Relaxed surfaces of SeSc5Bi4 (R-3m)

Miller indices refer to the conventional cell with roughly a = 4.2 Å, c = 50.5 Å. A slab's termination, or an adsorbate's site, needn't be the most stable one. Unless it was free, the lattice is the bulk crystal's, which may come from another functional.

A (1 0 -1 10) slab (16 Bi, 20 Sc and 4 Se atoms), relaxed in r2SCAN with the first 20 atoms held:
40
Lattice="4.1673 0 0 0 20.9042 0 0 0 24.0019" pbc="T T F"
Bi 0 12.704 10.431
Sc 2.084 14.836 10.401
Sc 2.084 6.298 10.525
Bi 0 8.435 10.492
Sc 2.084 10.569 10.462
Se 0 16.75 10.525
Sc 2.084 2.028 10.588
Bi 0 4.161 10.558
Sc 2.084 18.665 10.649
Bi 0 20.797 10.62
Bi 2.084 10.512 13.444
Sc 0 12.646 13.414
Bi 2.084 14.781 13.382
Sc 0 16.913 13.353
Sc 0 4.105 13.54
Bi 2.084 6.238 13.509
Sc 0 8.375 13.477
Se 2.084 18.827 13.477
Bi 2.084 1.97 13.571
Sc 0 20.742 13.6
Bi 2.084 10.64 7.273
Bi 2.084 2.055 7.422
Bi 2.084 6.324 7.361
Bi 2.084 18.721 7.446
Sc 0 8.456 7.614
Sc 0 12.746 7.628
Se 2.084 14.746 7.593
Sc 0 4.186 7.679
Sc 0 20.855 7.757
Sc 0 16.692 7.91
Sc 2.084 18.886 16.092
Sc 2.084 14.722 16.245
Sc 2.084 10.487 16.323
Sc 2.084 1.928 16.374
Sc 2.084 6.217 16.388
Se 0 20.832 16.409
Bi 0 8.349 16.641
Bi 0 12.618 16.58
Bi 0 16.857 16.556
Bi 0 4.034 16.729

A (10-17) slab (32 Bi, 40 Sc and 8 Se atoms), relaxed in r2SCAN:
80
Lattice="8.3346 0 0 -2.0836 19.0572 0 0 0 27.8501" pbc="T T F"
Se 0.001 0.384 7.715
Bi 4.168 3.888 7.927
Bi -0.001 4.283 8.041
Sc 1.817 2.157 8.319
Sc 6.517 2.155 8.319
Bi 0.002 8.231 8.465
Bi 4.166 8.3 8.495
Sc 2.186 6.161 8.585
Sc 6.149 6.163 8.584
Bi 4.174 12.43 9.125
Bi -0.007 12.457 9.115
Sc 2.054 10.305 9.187
Sc 6.281 10.296 9.189
Sc 6.242 14.477 9.823
Bi 0.048 16.631 9.782
Bi 4.119 16.638 9.779
Sc 2.092 14.444 9.85
Sc 6.254 18.614 10.296
Sc 2.081 18.643 10.608
Se 2.088 1.585 10.864
Se 6.247 1.585 10.864
Sc 4.167 3.496 11.117
Sc 0 3.505 11.205
Bi 2.092 5.614 11.393
Bi 6.243 5.614 11.393
Sc 0 7.754 11.506
Sc 4.167 7.738 11.599
Bi 2.084 9.81 12.045
Bi 6.25 9.811 12.047
Sc 0.001 11.946 12.173
Sc 4.166 11.944 12.177
Bi 2.085 14.011 12.711
Bi 6.25 14.015 12.686
Sc -0.007 16.149 12.833
Sc 4.174 16.15 12.832
Bi 6.251 18.234 13.274
Bi 2.083 18.218 13.415
Sc 2.068 1.325 13.579
Sc 6.266 1.325 13.579
Se 4.167 3.189 13.888
Se 0 3.19 13.962
Sc 2.1 5.053 14.272
Sc 6.236 5.054 14.271
Bi 0.001 7.218 14.435
Bi 4.167 7.202 14.577
Sc 2.091 9.287 15.017
Sc 6.244 9.286 15.018
Bi -0.001 11.425 15.139
Bi 4.169 11.421 15.164
Sc 2.083 13.49 15.677
Sc 6.252 13.492 15.673
Bi 0 15.626 15.805
Bi 4.168 15.625 15.803
Sc 2.084 17.683 16.344
Sc 6.251 17.698 16.251
Bi 2.076 0.765 16.457
Bi 6.259 0.765 16.457
Sc 4.167 2.874 16.645
Sc 0 2.883 16.733
Se 2.08 4.794 16.987
Se 6.255 4.794 16.986
Sc 0.003 6.793 17.243
Sc 4.164 6.823 17.554
Sc -0.008 10.992 18
Sc 4.176 10.959 18.027
Bi 2.036 8.805 18.068
Bi 6.299 8.798 18.071
Bi 2.091 12.979 18.735
Bi 6.244 13.006 18.725
Sc 0.03 15.131 18.663
Sc 4.138 15.14 18.661
Sc 1.981 0.218 19.265
Sc 6.353 0.216 19.266
Bi 6.253 17.137 19.355
Bi 2.082 17.205 19.385
Sc 2.35 4.222 19.531
Sc 5.985 4.223 19.531
Bi 4.168 2.096 19.809
Bi 0 2.491 19.923
Se 4.166 5.995 20.135
